Relaxed surfaces of CoSbGa2Ni12 (I4/mmm)

Miller indices refer to the conventional cell with roughly a = 7.1 Å, c = 7.1 Å. A slab's termination, or an adsorbate's site, needn't be the most stable one. Unless it was free, the lattice is the bulk crystal's, which may come from another functional.

A (111) slab (5 Co, 10 Ga, 60 Ni and 5 Sb atoms, net moment 38.9 μB), relaxed in r2SCAN:
80
Lattice="10.0766 0 0 5.0383 8.7488 0 0 0 22.6105" pbc="T T F"
Sb 10.077 2.924 6.832
Ga 7.546 7.301 7.082
Ga 12.607 7.301 7.082
Ni 3.764 5.075 7.222
Ni 6.312 5.075 7.222
Ni 5.038 7.338 7.229
Ni 1.289 0.712 7.274
Ni 8.788 0.712 7.274
Ni 3.8 0.759 7.271
Ni 6.276 0.759 7.271
Ni 2.583 2.922 7.259
Co 5.038 2.929 7.278
Ni 7.493 2.922 7.259
Ni 8.812 5.163 7.268
Ni 11.342 5.163 7.268
Ni 10.077 7.307 7.272
Ni 5.038 1.498 9.224
Ni 8.843 3.678 9.23
Ni 11.31 3.678 9.23
Co 10.077 5.841 9.212
Ni 7.621 5.851 9.247
Ni 12.532 5.851 9.247
Ni 8.801 7.994 9.207
Ni 11.352 7.994 9.207
Ga 2.518 1.474 9.267
Ga 7.558 1.474 9.267
Ni 10.077 1.479 9.265
Ni 3.755 3.625 9.255
Ni 6.321 3.625 9.255
Sb 5.038 5.851 9.27
Ni 6.311 8.077 9.28
Ni 13.842 8.077 9.28
Ni 10.077 4.433 11.243
Ni 2.471 0.022 11.305
Sb 5.038 0.022 11.305
Ni 7.606 0.022 11.305
Co 10.077 0.022 11.305
Ni 1.272 2.186 11.263
Ni 8.805 2.186 11.263
Ni 3.777 2.252 11.33
Ni 6.3 2.252 11.33
Ga 7.557 4.397 11.305
Ga 12.596 4.397 11.305
Ni 8.815 6.542 11.281
Ni 11.338 6.542 11.281
Ni 6.31 6.607 11.348
Ni 13.843 6.607 11.348
Ni 5.038 4.36 11.367
Ni 1.273 0.717 13.331
Ni 8.804 0.717 13.331
Sb 10.077 2.942 13.341
Ni 5.038 7.314 13.346
Ga 7.557 7.319 13.343
Ga 12.597 7.319 13.343
Ni 3.762 0.799 13.403
Ni 6.314 0.799 13.403
Ni 2.583 2.943 13.364
Ni 7.494 2.943 13.364
Co 5.038 2.952 13.398
Ni 3.805 5.116 13.381
Ni 6.272 5.116 13.381
Ni 8.793 5.168 13.355
Ni 11.36 5.168 13.355
Ni 10.077 7.295 13.387
Ni 5.038 1.487 15.339
Ni 3.773 3.631 15.343
Ni 6.303 3.631 15.343
Co 10.077 5.864 15.333
Ni 8.839 8.035 15.339
Ni 11.314 8.035 15.339
Ni 6.327 8.081 15.336
Ni 13.826 8.081 15.336
Ni 10.077 1.455 15.382
Ni 8.803 3.718 15.388
Ni 11.35 3.718 15.388
Ni 7.622 5.871 15.351
Ni 12.531 5.871 15.351
Ga 2.508 1.492 15.529
Ga 7.569 1.492 15.529
Sb 5.038 5.87 15.778

A (101) slab (3 Co, 6 Ga, 36 Ni and 3 Sb atoms, net moment 22.3 μB), relaxed in r2SCAN with the first 16 atoms held:
48
Lattice="6.1785 0 0 2.07 5.8214 0 0 0 28.1582" pbc="T T F"
Sb 2.039 1.439 12.213
Ni 4.134 2.918 12.188
Ga 6.163 4.349 12.213
Ni 8.192 5.781 12.238
Ni 4.139 0.692 13.503
Ni 6.122 2.154 13.507
Ni 2.039 3.668 13.503
Ni 4.08 5.046 13.507
Ga 4.093 2.889 14.737
Ni 6.175 4.358 14.696
Co 8.217 5.799 14.737
Ni 2.01 1.419 14.777
Ni 4.105 0.731 15.966
Ni 6.147 2.109 15.97
Ni 2.064 3.623 15.966
Ni 4.047 5.085 15.97
Sb 6.184 4.364 7.012
Ga 2.063 1.456 7.242
Ni 0.036 0.026 7.3
Ni 4.085 2.883 7.305
Ni 4.108 0.74 8.43
Ni 6.165 2.172 8.429
Ni 2.074 3.623 8.43
Ni 4.112 5.081 8.429
Ni 2.072 1.463 9.676
Co 4.111 2.902 9.674
Ni 6.153 4.342 9.682
Ga 8.237 5.814 9.716
Ni 4.135 0.721 10.911
Ni 6.118 2.198 10.912
Ni 2.064 3.654 10.911
Ni 4.121 5.028 10.912
Ga 2.026 1.43 17.268
Ni 4.059 2.865 17.268
Sb 6.147 4.338 17.276
Ni 8.239 5.815 17.254
Ni 4.081 0.759 18.536
Ni 6.128 2.113 18.538
Ni 2.082 3.591 18.536
Ni 4.044 5.065 18.538
Ni 2 1.412 19.792
Co 4.094 2.889 19.839
Ni 6.172 4.356 19.857
Ga 8.2 5.787 19.918
Ni 4.025 0.767 20.892
Ni 6.111 2.211 20.891
Ni 2.071 3.535 20.892
Ni 4.13 5.017 20.891

A (211) slab (4 Co, 8 Ga, 48 Ni and 4 Sb atoms, net moment 30.1 μB), relaxed in r2SCAN with the first 24 atoms held:
64
Lattice="6.1785 0 0 0.0314 10.0958 0 0 0 25.2349" pbc="T T F"
Ni 2.067 0.025 10.78
Ga 2.054 2.508 10.795
Ni 2.042 4.991 10.809
Sb 2.07 7.556 10.795
Ni 4.109 1.216 11.473
Ni 4.137 3.801 11.494
Ni 4.17 6.264 11.539
Ni 4.165 8.849 11.513
Ni 0.025 2.53 12.227
Co 6.178 5.029 12.25
Ni 6.153 7.528 12.273
Ga 6.194 10.077 12.25
Ni 2.013 1.208 12.988
Ni 2.008 3.794 12.961
Ni 2.042 6.256 13.006
Ni 2.07 8.841 13.027
Sb 4.109 2.502 13.705
Ni 4.137 5.066 13.691
Ga 4.124 7.549 13.705
Ni 4.112 10.033 13.72
Ni 0.03 1.21 14.449
Ni 0.025 3.795 14.423
Ni 6.178 6.258 14.384
Ni 0.028 8.843 14.405
Ni 4.186 1.228 7.373
Ni 4.179 3.778 7.379
Ni 4.271 6.361 7.37
Ni 4.28 8.796 7.369
Sb 0.209 2.519 7.51
Ga 0.197 7.568 7.78
Ni 0.047 5.078 7.965
Ni 0.054 10.052 7.969
Ni 2.103 1.221 8.635
Ni 2.093 3.782 8.631
Ni 2.107 6.28 8.55
Ni 2.133 8.867 8.57
Co 4.136 10.093 9.35
Ni 4.132 2.483 9.388
Ga 4.109 5.039 9.395
Ni 4.195 7.593 9.377
Ni 6.168 1.258 10.057
Ni 6.187 3.764 10.077
Ni 6.169 6.263 10.085
Ni 6.168 8.854 10.063
Ga 2.073 5.022 15.123
Ni 2.053 7.575 15.132
Co 2.057 10.068 15.146
Ni 1.985 2.473 15.16
Ni 4.138 6.289 15.85
Ni 4.118 8.831 15.833
Ni 4.098 1.195 15.882
Ni 4.144 3.768 15.889
Ni 6.141 0.015 16.608
Ni 6.181 4.967 16.604
Ga 6.159 2.505 16.751
Sb 6.185 7.522 16.953
Ni 2.013 1.242 17.225
Ni 2.078 3.764 17.245
Ni 2.107 6.203 17.247
Ni 2.07 8.881 17.221
Ni 3.994 2.48 17.895
Co 4.065 5.013 17.89
Ni 3.931 7.572 17.916
Ga 4.01 10.084 18.012

A (112) slab (4 Co, 8 Ga, 48 Ni and 4 Sb atoms, net moment 30.7 μB), relaxed in r2SCAN with the first 21 atoms held:
64
Lattice="6.1785 0 0 0 10.0766 0 0 0 25.8694" pbc="T T F"
Ni 2.069 0 10.785
Ni 6.172 3.771 11.448
Ni 6.172 6.306 11.448
Ni 6.119 1.267 11.523
Ni 6.119 8.809 11.523
Co 4.077 0 12.21
Ni 4.077 2.463 12.21
Sb 4.077 5.038 12.21
Ni 4.077 7.614 12.21
Ni 2.035 1.267 12.897
Ni 2.035 8.809 12.897
Ni 1.982 3.771 12.972
Ni 1.982 6.306 12.972
Ni 6.085 0 13.636
Ga 6.131 2.519 13.668
Ni 6.178 5.038 13.701
Ga 6.131 7.557 13.668
Ni 4.102 1.267 14.364
Ni 4.049 3.771 14.44
Ni 4.049 6.306 14.44
Ni 4.102 8.809 14.364
Ni 6.05 3.81 7.335
Ni 6.05 6.267 7.335
Ga 4.024 2.534 7.816
Ga 4.024 7.543 7.816
Ni 3.944 0 8.017
Ni 4.064 5.038 7.966
Ni 2.08 1.362 8.628
Ni 1.994 3.815 8.6
Ni 1.994 6.261 8.6
Ni 2.08 8.715 8.628
Sb 0.03 0 9.019
Ni 6.144 2.554 9.325
Co 6.171 5.038 9.316
Ni 6.144 7.523 9.325
Ni 4.087 3.758 10.005
Ni 4.087 6.319 10.005
Ni 4.101 1.262 10.084
Ni 4.101 8.815 10.084
Ni 1.976 5.038 10.739
Ga 2.027 2.526 10.768
Ga 2.027 7.551 10.768
Ni 2.014 2.577 15.115
Ni 2.014 7.5 15.115
Sb 2.002 0 15.155
Co 2.019 5.038 15.152
Ni 6.1 1.301 15.84
Ni 6.124 3.798 15.838
Ni 6.124 6.278 15.838
Ni 6.1 8.776 15.84
Ni 4.137 0 16.564
Ga 4.039 2.593 16.623
Ni 4.058 5.038 16.58
Ga 4.039 7.484 16.623
Ni 1.983 3.796 17.227
Ni 1.983 6.281 17.227
Ni 2.042 1.279 17.392
Ni 2.042 8.798 17.392
Co 0.03 0 17.9
Ni 0.005 2.467 17.924
Ni 0.005 7.61 17.924
Sb 6.135 5.038 18.243
Ni 4.209 1.197 18.554
Ni 4.209 8.88 18.554
